Relaxed structures from a DFT study of a C dangling bond (backed by three Si) near the interface of Al2O3 on 4H-SiC(0001)

They can include metastable forms and reference structures, such as a clean host or a free molecule. Learned potentials proposed many of the starting structures, and made any amorphous part.

A reaction's end (Al50C75H4O81Si75, charge +1, net moment 1 μB), relaxed in r2SCAN:
285
Lattice="11.0974 0 0 -0.4268 11.0892 0 0.2194 0.2714 24.2736" pbc="T T T"
C 8.169 0.783 0.117
C 10.316 3.064 0.215
C 7.304 3.733 0.206
C 4.271 4.429 0.171
C 6.473 6.644 0.218
C 0.423 8.193 0.201
C 5.574 9.618 0.175
C 0.046 0.079 0.278
C 5.166 1.507 0.309
C 3.415 7.509 0.273
C 8.666 8.899 0.255
C 2.572 10.471 0.273
C 2.204 2.327 0.365
C 1.278 5.221 0.364
C 9.448 5.964 0.421
Si 6.478 0.251 0.801
Si 8.597 2.506 0.787
Si 5.602 3.258 0.839
Si 4.733 6.176 0.765
Si 6.879 8.385 0.789
Si 0.452 1.829 0.881
Si 7.72 5.434 0.898
Si 1.692 7.002 0.866
Si 3.917 9.197 0.903
Si 0.866 9.876 0.881
Si 8.988 10.665 0.855
Si 3.486 1.061 0.98
Si 2.634 4.043 0.999
Si 10.693 4.722 1.049
Si 9.903 7.681 0.985
C 6.459 0.287 2.721
C 8.59 2.511 2.721
C 5.593 3.26 2.745
C 4.724 6.217 2.703
C 6.896 8.428 2.71
C 3.463 1.049 2.822
C 0.482 1.793 2.774
C 2.607 4.016 2.843
C 7.722 5.461 2.785
C 1.739 6.956 2.772
C 9.871 7.695 2.838
C 3.879 9.196 2.774
C 0.903 9.915 2.769
C 9.014 10.658 2.752
C 10.707 4.73 2.879
Si 1.748 0.548 3.417
Si 9.86 1.292 3.393
Si 6.885 2.018 3.365
Si 3.906 2.779 3.435
Si 8.986 4.223 3.432
Si 6.01 4.985 3.388
Si 3.039 5.749 3.418
Si 8.151 7.192 3.407
Si 5.178 7.937 3.361
Si 2.179 8.68 3.411
Si 10.289 9.428 3.418
Si 7.307 10.151 3.377
Si 4.337 10.901 3.414
Si 0.901 3.5 3.461
Si 0.05 6.465 3.461
C 1.752 0.547 5.305
C 9.862 1.294 5.292
C 6.875 2.023 5.273
C 3.894 2.771 5.315
C 0.904 3.502 5.334
C 8.998 4.238 5.317
C 6.012 4.99 5.286
C 3.037 5.735 5.309
C 0.05 6.464 5.335
C 8.15 7.203 5.298
C 5.169 7.941 5.269
C 2.181 8.679 5.302
C 10.291 9.431 5.304
C 7.303 10.154 5.276
C 4.319 10.899 5.298
Si 6.452 0.299 5.917
Si 3.461 1.042 5.929
Si 0.472 1.777 5.94
Si 8.572 2.516 5.93
Si 5.605 3.264 5.923
Si 2.612 4.006 5.943
Si 10.711 4.735 5.949
Si 7.72 5.48 5.928
Si 4.743 6.224 5.929
Si 1.756 6.958 5.949
Si 9.858 7.704 5.932
Si 6.871 8.435 5.922
Si 3.891 9.173 5.926
Si 0.901 9.912 5.935
Si 9.005 10.659 5.921
C 6.444 0.294 7.8
C 3.462 1.042 7.809
C 0.478 1.774 7.821
C 8.57 2.516 7.817
C 5.609 3.267 7.808
C 2.614 4 7.825
C 10.715 4.733 7.829
C 7.732 5.485 7.808
C 4.746 6.222 7.816
C 1.757 6.948 7.83
C 9.862 7.705 7.807
C 6.869 8.434 7.808
C 3.887 9.172 7.818
C 0.907 9.902 7.817
C 9.005 10.658 7.804
Si 8.137 0.789 8.446
Si 5.174 1.539 8.432
Si 10.28 3.001 8.445
Si 4.324 4.495 8.449
Si 8.573 8.932 8.446
Si 10.72 11.132 8.443
Si 2.189 2.275 8.454
Si 7.309 3.777 8.463
Si 1.327 5.223 8.466
Si 9.435 5.987 8.452
Si 6.455 6.709 8.464
Si 3.462 7.449 8.463
Si 0.47 8.177 8.458
Si 5.593 9.662 8.465
Si 2.607 10.412 8.459
C 8.117 0.782 10.338
C 5.175 1.551 10.301
C 10.269 2.986 10.325
C 4.325 4.488 10.342
C 9.453 6.002 10.32
C 6.462 6.703 10.348
C 0.48 8.163 10.349
C 8.57 8.938 10.322
C 10.726 11.117 10.323
C 2.197 2.279 10.361
C 7.319 3.798 10.376
C 1.326 5.205 10.368
C 3.453 7.442 10.358
C 5.583 9.654 10.367
C 2.608 10.422 10.36
Si 0.475 1.761 10.914
Si 8.552 2.503 10.909
Si 5.619 3.265 10.935
Si 8.996 10.656 10.919
Si 6.404 0.293 10.988
Si 3.488 1.063 10.967
Si 2.622 4.002 10.958
Si 10.689 4.727 10.951
Si 7.784 5.54 11.046
Si 4.761 6.218 10.959
Si 1.749 6.918 10.976
Si 9.856 7.721 10.972
Si 6.872 8.422 11.007
Si 3.876 9.163 10.968
Si 0.906 9.881 10.961
H 0.507 1.715 12.387
H 4.729 6.191 12.45
O 10.58 4.675 12.534
O 6.18 0.345 12.616
O 3.629 1.151 12.642
O 8.43 2.446 12.567
O 5.603 3.195 12.604
O 2.769 4.017 12.636
O 1.829 6.871 12.637
O 9.745 7.9 12.622
O 6.907 8.29 12.604
O 3.756 9.255 12.618
O 0.887 9.683 12.603
O 9.071 10.741 12.551
O 8 5.707 12.674
Al 4.25 10.829 13.487
Al 4.001 2.901 13.576
Al 8.112 7.437 13.568
Al 9.354 4.121 13.671
Al 2.004 8.488 13.687
Al 10.171 9.441 13.702
Al 9.568 1.056 13.76
Al 6.903 2.369 13.762
Al 2.552 5.433 13.936
O 10.328 2.634 14.136
O 10.496 11.134 14.407
O 7.963 1.034 14.61
O 5.139 1.948 14.64
O 7.737 3.777 14.596
O 8.696 8.922 14.621
O 2.714 10.155 14.603
O 3.933 4.402 14.732
O 2.877 7.096 14.732
O 0.466 8.75 14.778
O 2.049 1.715 14.869
Al 1.109 11.089 14.872
O 1.262 4.572 14.961
Al 0.708 2.825 15.056
O 9.758 5.249 15.053
O 5.157 10.46 15.136
O 7.615 6.832 15.243
Al 7.932 5.147 15.733
Al 6.688 11.182 15.781
Al 0.133 5.511 15.98
Al 3.827 9.622 16.069
Al 8.146 8.391 16.224
Al 4.743 1.389 16.254
Al 4.444 4.41 16.418
Al 2.844 7.173 16.491
O 10.961 2.398 16.632
O 0.981 6.898 16.643
Al 0.376 8.625 16.604
O 0.595 10.694 16.612
O 6.235 4.397 16.756
O 4.535 8.011 16.821
O 6.402 1.385 16.897
O 2.314 8.894 16.853
O 7.367 10.019 16.904
O 3.475 11.131 17.029
O 4.057 2.79 17.136
O 9.705 8.467 17.15
O 8.88 5.065 17.32
O 3.257 5.546 17.267
Al 0.235 0.953 17.561
O 0.339 4.712 17.634
Al 6.854 2.956 17.683
Al 10.034 3.576 17.747
O 7.295 7.45 17.72
Al 1.923 10.456 17.856
O 8.53 2.622 18.081
Al 5.63 7.782 18.199
O 1.845 1.116 18.38
Al 1.874 5.183 18.403
Al 8.645 6.479 18.36
O 9.664 11.226 18.548
Al 3.281 2.131 18.576
O 0.578 9.079 18.617
Al 7.117 10.316 18.685
O 5.541 9.483 18.892
Al 9.896 9.079 18.968
O 10.629 2.623 19.234
O 2.381 3.572 19.201
Al 9.151 1.466 19.396
O 6.166 3.459 19.351
O 9.822 7.245 19.422
O 2.69 10.008 19.357
O 4.599 1.194 19.476
O 5.36 6.457 19.506
O 7.366 0.816 19.561
O 8.187 9.307 19.612
O 1.69 6.445 19.677
Al 4.305 10.476 19.667
O 8.135 5.51 19.769
Al 1.779 8.424 19.824
Al 6.475 5.113 19.934
Al 1.016 2.839 20.1
Al 5.933 2.041 20.439
O 3.379 8.13 20.603
Al 9.431 6.286 20.919
O 1.519 1.368 21.04
Al 4.427 6.887 21.039
O 10.206 9.693 20.962
O 9.621 1.159 21.201
O 0.684 4.178 21.185
Al 1.507 5.814 21.415
Al 8.511 9.184 21.402
O 4.507 10.334 21.437
Al 11.16 0.261 21.476
O 1.366 9.091 21.518
O 4.43 2.558 21.603
O 3.421 5.474 21.599
O 11.022 6.838 21.738
O 8.281 7.395 21.715
O 7.207 2.337 21.791
O 6.439 5.143 21.779
O 5.719 7.877 21.853
O 9.249 4.688 22.016
Al 3.025 9.331 22.027
O 7.267 10.358 21.969
Al 2.994 1.445 22.111
Al 8.26 0.941 22.371
Al 7.656 3.955 22.509
Al -0.015 8.524 22.51
Al 5.749 9.598 22.478
Al 3.946 4.067 22.603
Al 6.878 6.782 22.56
Al 10.842 4.195 22.722
O 2.747 10.963 23.035
O 0.381 0.353 23.14
O 3.512 8.051 23.13
O 9.359 9.147 23.122
O 2.605 2.817 23.173
O 1.228 5.252 23.22
H 5.359 1.771 23.489
H 9.721 6.283 23.607

A reaction's end (Al50C75H4O81Si75, charge +1, net moment 1 μB), relaxed in r2SCAN:
285
Lattice="11.0974 0 0 -0.4268 11.0892 0 0.2194 0.2714 24.2736" pbc="T T T"
C 8.188 0.753 0.128
C 7.33 3.699 0.199
C 4.305 4.411 0.175
C 6.52 6.615 0.207
C 0.448 8.172 0.193
C 5.595 9.598 0.179
C 0.067 0.044 0.287
C 5.189 1.485 0.311
C 10.337 3.003 0.326
C 9.546 5.863 0.315
C 3.443 7.494 0.275
C 8.685 8.857 0.259
C 2.584 10.457 0.268
C 2.228 2.316 0.375
C 1.332 5.237 0.403
Si 6.496 0.226 0.808
Si 8.586 2.463 0.825
Si 5.629 3.237 0.841
Si 7.812 5.403 0.847
Si 4.772 6.158 0.76
Si 6.903 8.357 0.787
Si 0.503 1.768 0.931
Si 1.728 7.004 0.902
Si 9.93 7.588 0.928
Si 3.938 9.182 0.901
Si 0.886 9.844 0.887
Si 9.009 10.626 0.864
Si 3.509 1.043 0.978
Si 2.666 4.03 0.999
Si 10.742 4.705 1.087
C 6.481 0.267 2.727
C 8.609 2.486 2.74
C 5.618 3.239 2.747
C 4.751 6.199 2.699
C 6.917 8.406 2.708
C 3.485 1.03 2.824
C 0.511 1.762 2.803
C 2.633 4 2.845
C 7.758 5.438 2.758
C 1.767 6.949 2.796
C 9.894 7.656 2.807
C 3.9 9.18 2.775
C 0.926 9.892 2.774
C 9.036 10.632 2.757
C 10.746 4.692 2.905
Si 1.776 0.518 3.432
Si 9.881 1.264 3.406
Si 6.902 1.996 3.377
Si 3.93 2.762 3.436
Si 9.011 4.204 3.435
Si 6.044 4.968 3.374
Si 3.066 5.733 3.422
Si 8.178 7.164 3.393
Si 5.201 7.918 3.36
Si 2.203 8.666 3.425
Si 10.309 9.391 3.406
Si 7.328 10.126 3.379
Si 4.359 10.882 3.417
Si 0.937 3.474 3.479
Si 0.073 6.444 3.465
C 1.773 0.526 5.314
C 9.882 1.274 5.3
C 6.892 2.004 5.28
C 3.914 2.752 5.317
C 0.929 3.48 5.347
C 9.018 4.219 5.319
C 6.035 4.972 5.279
C 3.058 5.716 5.312
C 0.069 6.445 5.337
C 8.17 7.183 5.29
C 5.188 7.923 5.269
C 2.202 8.664 5.311
C 10.31 9.406 5.297
C 7.321 10.135 5.278
C 4.338 10.882 5.301
Si 6.47 0.28 5.92
Si 3.482 1.024 5.934
Si 0.492 1.756 5.948
Si 8.59 2.498 5.934
Si 5.624 3.249 5.924
Si 2.635 3.988 5.949
Si 7.74 5.463 5.926
Si 4.765 6.206 5.928
Si 9.875 7.684 5.931
Si 6.89 8.415 5.919
Si 3.911 9.156 5.93
Si 0.918 9.891 5.939
Si 9.024 10.636 5.921
Si 10.731 4.716 5.952
Si 1.776 6.941 5.951
C 6.459 0.278 7.802
C 3.478 1.027 7.813
C 0.493 1.757 7.826
C 8.584 2.501 7.82
C 5.624 3.253 7.809
C 2.631 3.985 7.829
C 10.73 4.717 7.83
C 7.747 5.469 7.807
C 4.763 6.206 7.816
C 1.773 6.932 7.831
C 9.876 7.689 7.805
C 6.884 8.418 7.807
C 3.903 9.157 7.82
C 0.92 9.886 7.819
C 9.02 10.641 7.804
Si 8.151 0.773 8.447
Si 5.188 1.525 8.434
Si 10.294 2.986 8.447
Si 8.588 8.917 8.445
Si 10.733 11.117 8.445
Si 2.204 2.26 8.458
Si 7.322 3.762 8.465
Si 4.34 4.481 8.453
Si 1.342 5.208 8.467
Si 9.45 5.971 8.451
Si 6.47 6.693 8.463
Si 3.477 7.434 8.464
Si 0.484 8.161 8.458
Si 5.607 9.647 8.466
Si 2.622 10.397 8.46
C 8.125 0.771 10.338
C 5.184 1.54 10.303
C 10.279 2.974 10.325
C 4.335 4.476 10.346
C 9.464 5.99 10.319
C 6.474 6.689 10.346
C 0.491 8.15 10.348
C 8.581 8.927 10.32
C 10.735 11.105 10.324
C 2.206 2.267 10.364
C 7.326 3.785 10.379
C 1.338 5.193 10.366
C 3.465 7.429 10.359
C 5.593 9.642 10.367
C 2.618 10.41 10.36
Si 0.483 1.749 10.917
Si 8.561 2.491 10.909
Si 5.625 3.253 10.943
Si 10.701 4.715 10.949
Si 9.004 10.646 10.918
Si 6.413 0.281 10.99
Si 3.496 1.051 10.97
Si 2.631 3.991 10.961
Si 7.796 5.528 11.044
Si 4.773 6.205 10.962
Si 1.76 6.906 10.975
Si 9.866 7.71 10.97
Si 6.882 8.41 11.002
Si 3.886 9.15 10.97
Si 0.914 9.869 10.956
H 0.509 1.708 12.391
O 10.595 4.662 12.531
H 4.743 6.181 12.452
O 9.071 10.742 12.549
O 6.18 0.337 12.615
O 3.63 1.14 12.643
O 8.433 2.442 12.567
O 5.596 3.183 12.613
O 2.768 4.011 12.64
O 1.832 6.863 12.636
O 9.751 7.896 12.619
O 6.91 8.277 12.598
O 3.758 9.244 12.618
O 0.887 9.679 12.597
O 8.019 5.692 12.673
Al 4.252 10.816 13.486
Al 3.982 2.891 13.591
Al 8.122 7.441 13.562
Al 9.348 4.133 13.658
Al 1.995 8.488 13.686
Al 10.171 9.453 13.692
Al 9.558 1.066 13.76
Al 6.895 2.377 13.766
Al 2.541 5.434 13.938
O 10.314 2.644 14.152
O 10.497 11.149 14.395
O 7.947 1.049 14.61
O 7.725 3.786 14.591
O 8.689 8.941 14.599
O 2.703 10.157 14.594
O 5.113 1.946 14.664
O 3.912 4.401 14.746
O 2.861 7.098 14.735
O 0.455 8.753 14.769
O 2.048 1.734 14.867
Al 1.109 11.104 14.864
O 1.247 4.584 14.964
O 9.746 5.275 15.026
Al 0.698 2.839 15.065
O 5.158 10.427 15.112
O 7.607 6.852 15.231
Al 7.925 5.165 15.705
Al 6.645 11.21 15.77
Al 0.112 5.532 15.969
Al 3.819 9.625 16.054
Al 8.12 8.441 16.198
Al 4.69 1.433 16.292
Al 4.406 4.424 16.438
Al 2.82 7.184 16.493
O 0.955 6.918 16.64
Al 0.364 8.648 16.593
O 0.588 10.704 16.599
O 10.966 2.423 16.654
O 6.2 4.408 16.759
O 4.514 8.019 16.812
O 6.363 1.405 16.902
O 2.301 8.904 16.851
O 7.354 10.067 16.892
O 3.474 11.124 17.015
O 9.683 8.511 17.122
O 3.995 2.818 17.188
O 8.864 5.089 17.287
O 3.219 5.56 17.286
Al 0.25 0.968 17.557
O 0.307 4.747 17.629
Al 6.835 2.973 17.678
O 7.266 7.515 17.681
Al 10.02 3.6 17.758
Al 1.924 10.471 17.847
O 8.514 2.64 18.061
Al 5.606 7.817 18.187
Al 8.616 6.532 18.275
O 1.846 1.106 18.368
Al 1.826 5.208 18.416
Al 3.205 2.181 18.648
O 0.562 9.097 18.608
O 9.674 11.275 18.556
Al 7.086 10.363 18.666
Al 9.879 9.14 18.93
O 5.521 9.515 18.886
O 10.575 2.708 19.289
O 6.139 3.469 19.345
O 2.288 3.614 19.276
Al 9.139 1.508 19.4
O 9.784 7.292 19.36
O 2.669 10.019 19.363
O 4.558 1.212 19.491
O 5.329 6.491 19.481
O 7.339 0.857 19.554
O 8.187 9.386 19.59
O 8.05 5.58 19.674
O 1.677 6.491 19.688
Al 4.28 10.495 19.677
Al 1.775 8.434 19.809
Al 6.416 5.131 19.901
Al 0.883 3.016 20.267
Al 5.92 2.047 20.43
O 3.382 8.139 20.597
Al 9.273 6.369 20.794
Al 4.443 6.908 21.035
O 10.209 9.742 20.976
O 1.465 1.464 21.065
O 9.589 1.183 21.209
O 0.553 4.402 21.245
Al 1.627 5.794 21.396
Al 8.496 9.259 21.381
O 4.49 10.337 21.445
Al 11.135 0.324 21.482
O 1.353 9.012 21.517
O 4.425 2.559 21.61
O 3.466 5.461 21.581
O 8.196 7.497 21.626
O 7.188 2.363 21.79
O 6.374 5.166 21.751
O 10.844 6.857 21.775
O 5.695 7.891 21.876
O 9.074 4.882 21.974
Al 3.009 9.316 22.031
O 7.238 10.4 21.961
Al 2.964 1.469 22.116
Al 8.237 0.971 22.382
Al 7.608 3.989 22.496
Al 6.884 6.801 22.544
Al -0.057 8.585 22.516
Al 5.739 9.609 22.481
Al 3.989 4.062 22.61
Al 10.55 5.41 22.842
O 2.72 10.963 23.026
O 0.386 0.325 23.145
O 3.506 8.045 23.138
O 9.338 9.159 23.116
O 2.609 2.843 23.185
O 1.269 5.487 23.242
H 5.379 1.746 23.491
H 10.651 3.212 23.499

A reaction's end (Al50C75H4O81Si75, charge +1, net moment 1 μB), relaxed in HSE06:
285
Lattice="11.0974 0 0 -0.4268 11.0892 0 0.2194 0.2714 24.2736" pbc="T T T"
C 8.157 0.794 0.129
C 10.305 3.07 0.212
C 7.299 3.747 0.215
C 4.273 4.433 0.182
C 6.49 6.667 0.228
C 0.436 8.187 0.194
C 8.711 8.896 0.24
C 5.576 9.629 0.19
C 0.041 0.022 0.258
C 5.158 1.516 0.322
C 3.427 7.513 0.279
C 2.578 10.473 0.271
C 2.197 2.317 0.36
C 1.282 5.221 0.362
C 9.453 5.97 0.429
Si 6.459 0.267 0.822
Si 8.585 2.528 0.803
Si 4.732 6.189 0.776
Si 6.855 8.412 0.827
Si 0.435 1.848 0.877
Si 5.594 3.267 0.854
Si 7.724 5.447 0.913
Si 1.704 6.997 0.867
Si 3.908 9.203 0.913
Si 0.882 9.861 0.898
Si 8.949 10.717 0.906
Si 3.476 1.063 0.991
Si 2.625 4.044 1.002
Si 9.935 7.678 1.006
Si 10.701 4.732 1.056
C 6.455 0.294 2.732
C 8.587 2.517 2.727
C 4.728 6.22 2.707
C 6.899 8.437 2.724
C 3.461 1.052 2.83
C 0.474 1.782 2.762
C 5.592 3.265 2.754
C 2.606 4.015 2.844
C 7.724 5.467 2.792
C 1.743 6.958 2.772
C 9.877 7.698 2.849
C 3.881 9.201 2.782
C 0.904 9.913 2.778
C 9.005 10.659 2.766
C 10.708 4.73 2.883
Si 1.748 0.547 3.422
Si 9.854 1.305 3.406
Si 6.879 2.026 3.375
Si 3.903 2.783 3.44
Si 8.986 4.231 3.439
Si 6.009 4.991 3.395
Si 3.039 5.75 3.418
Si 8.153 7.196 3.417
Si 5.171 7.941 3.369
Si 2.18 8.68 3.419
Si 10.293 9.43 3.428
Si 7.293 10.16 3.398
Si 4.331 10.906 3.424
Si 0.902 3.502 3.459
Si 0.057 6.467 3.469
C 1.751 0.55 5.304
C 9.863 1.297 5.295
C 6.875 2.027 5.277
C 3.896 2.773 5.317
C 0.905 3.5 5.33
C 9 4.241 5.319
C 6.014 4.993 5.288
C 3.038 5.737 5.306
C 0.053 6.465 5.337
C 8.152 7.207 5.301
C 5.17 7.944 5.271
C 2.182 8.681 5.305
C 10.292 9.435 5.306
C 7.302 10.159 5.285
C 4.319 10.903 5.303
Si 6.452 0.303 5.922
Si 3.463 1.045 5.93
Si 0.475 1.778 5.941
Si 8.572 2.519 5.933
Si 5.607 3.268 5.924
Si 2.615 4.007 5.94
Si 10.714 4.736 5.948
Si 7.722 5.482 5.929
Si 4.745 6.226 5.928
Si 9.861 7.705 5.933
Si 6.871 8.437 5.925
Si 3.892 9.175 5.928
Si 0.904 9.913 5.936
Si 9.006 10.66 5.926
Si 1.76 6.959 5.95
C 6.444 0.298 7.801
C 3.463 1.046 7.808
C 0.479 1.777 7.819
C 8.57 2.52 7.815
C 5.611 3.271 7.806
C 2.614 4.004 7.821
C 10.717 4.736 7.825
C 7.734 5.489 7.805
C 4.747 6.226 7.812
C 1.758 6.951 7.828
C 9.863 7.709 7.804
C 6.869 8.438 7.806
C 3.888 9.177 7.817
C 0.908 9.906 7.814
C 9.005 10.662 7.804
Si 8.138 0.791 8.443
Si 5.175 1.543 8.426
Si 2.192 2.278 8.449
Si 10.282 3.003 8.438
Si 4.327 4.498 8.44
Si 9.438 5.988 8.445
Si 8.575 8.934 8.44
Si 10.722 11.134 8.436
Si 7.313 3.78 8.458
Si 1.329 5.225 8.462
Si 6.458 6.712 8.456
Si 3.464 7.452 8.456
Si 0.473 8.179 8.453
Si 5.594 9.664 8.461
Si 2.61 10.416 8.454
C 8.116 0.785 10.335
C 5.176 1.556 10.294
C 10.27 2.989 10.313
C 4.329 4.492 10.331
C 9.457 6.006 10.313
C 6.465 6.708 10.336
C 3.454 7.447 10.35
C 0.482 8.167 10.343
C 8.571 8.942 10.313
C 10.727 11.12 10.314
C 2.198 2.284 10.355
C 7.325 3.803 10.369
C 1.327 5.208 10.364
C 5.583 9.657 10.363
C 2.609 10.43 10.355
Si 0.473 1.765 10.898
Si 8.555 2.507 10.897
Si 5.625 3.271 10.915
Si 2.627 4.007 10.945
Si 10.686 4.728 10.941
Si 4.763 6.224 10.941
Si 0.906 9.886 10.949
Si 8.997 10.66 10.904
Si 6.401 0.297 10.978
Si 3.49 1.072 10.959
Si 7.786 5.55 11.033
Si 1.752 6.923 10.965
Si 9.856 7.728 10.957
Si 6.872 8.425 10.994
Si 3.874 9.169 10.955
H 0.497 1.718 12.373
H 4.733 6.197 12.432
O 10.572 4.662 12.522
O 9.079 10.74 12.536
O 6.171 0.344 12.606
O 3.637 1.167 12.636
O 8.441 2.446 12.559
O 5.622 3.2 12.586
O 2.788 4.024 12.624
O 1.837 6.878 12.626
O 9.747 7.906 12.608
O 6.908 8.294 12.591
O 3.746 9.261 12.607
O 0.888 9.69 12.592
O 7.995 5.724 12.659
Al 4.04 2.923 13.546
Al 8.112 7.433 13.545
Al 4.239 10.835 13.468
Al 9.565 1.046 13.747
Al 6.911 2.371 13.748
Al 9.37 4.091 13.664
Al 2.018 8.493 13.661
Al 10.161 9.443 13.677
Al 2.556 5.423 13.926
O 10.333 2.612 14.14
O 10.47 11.118 14.415
O 7.959 1.034 14.598
O 5.153 1.976 14.635
O 7.748 3.776 14.583
O 8.698 8.912 14.607
O 2.719 10.141 14.599
O 3.938 4.402 14.722
O 2.875 7.087 14.721
O 0.482 8.789 14.766
O 2.02 1.656 14.899
Al 1.083 11.034 14.87
O 1.273 4.541 14.956
Al 0.711 2.79 15.06
O 9.775 5.213 15.059
O 5.132 10.501 15.148
O 7.642 6.824 15.237
Al 7.967 5.142 15.712
Al 6.684 11.193 15.772
Al 0.152 5.482 15.972
Al 3.809 9.626 16.065
Al 4.743 1.369 16.23
Al 8.153 8.386 16.206
Al 4.441 4.388 16.407
Al 2.839 7.163 16.476
O 10.962 2.39 16.647
O 0.971 6.892 16.613
Al 0.38 8.62 16.581
O 0.583 10.672 16.628
O 6.225 4.38 16.756
O 4.524 8.019 16.822
O 6.399 1.382 16.898
O 2.303 8.883 16.852
O 7.365 10.021 16.889
O 3.461 11.129 17.038
O 4.049 2.768 17.126
O 9.711 8.469 17.138
O 8.876 5.058 17.322
O 3.253 5.534 17.26
Al 0.237 0.939 17.561
O 0.346 4.707 17.636
Al 6.853 2.954 17.679
O 7.293 7.456 17.711
Al 10.039 3.569 17.75
Al 1.915 10.437 17.863
O 8.53 2.62 18.085
Al 5.629 7.788 18.19
O 1.833 1.091 18.412
Al 1.883 5.161 18.405
Al 8.629 6.469 18.353
Al 3.278 2.103 18.561
O 0.577 9.068 18.639
O 9.668 11.229 18.559
Al 7.119 10.325 18.666
Al 9.893 9.054 18.935
O 5.551 9.484 18.896
O 2.378 3.544 19.204
O 10.621 2.629 19.253
O 2.705 9.98 19.349
Al 9.151 1.467 19.396
O 6.172 3.461 19.357
O 9.807 7.242 19.41
O 4.595 1.188 19.494
O 5.362 6.463 19.509
O 7.37 0.815 19.561
O 8.198 9.322 19.596
O 1.701 6.427 19.678
Al 4.309 10.469 19.672
O 8.127 5.523 19.775
Al 1.786 8.414 19.831
Al 6.471 5.117 19.939
Al 1.013 2.826 20.115
Al 5.936 2.046 20.439
O 3.371 8.117 20.629
Al 9.429 6.297 20.914
Al 4.435 6.885 21.048
O 10.195 9.666 21.016
O 1.496 1.363 21.103
O 9.618 1.144 21.208
O 0.687 4.172 21.197
Al 1.516 5.802 21.415
Al 8.488 9.193 21.375
O 4.499 10.329 21.447
Al 11.148 0.243 21.47
O 1.371 9.105 21.514
O 4.435 2.561 21.614
O 3.429 5.471 21.609
O 11.027 6.841 21.723
O 8.297 7.418 21.725
O 7.212 2.343 21.794
O 6.447 5.155 21.784
O 5.733 7.876 21.852
O 9.244 4.709 22.019
Al 3.025 9.327 22.04
O 7.259 10.355 21.977
Al 3.022 1.448 22.121
Al 8.252 0.942 22.376
Al 7.656 3.964 22.518
Al -0.002 8.524 22.498
Al 5.737 9.589 22.495
Al 3.951 4.069 22.621
Al 6.891 6.79 22.568
Al 10.838 4.23 22.729
O 3.548 8.077 23.149
O 2.727 10.968 23.051
O 2.617 2.807 23.19
O 1.225 5.264 23.225
O 9.316 9.131 23.176
O -0.17 11.27 23.167
H 5.36 1.781 23.502
H 9.725 6.297 23.615
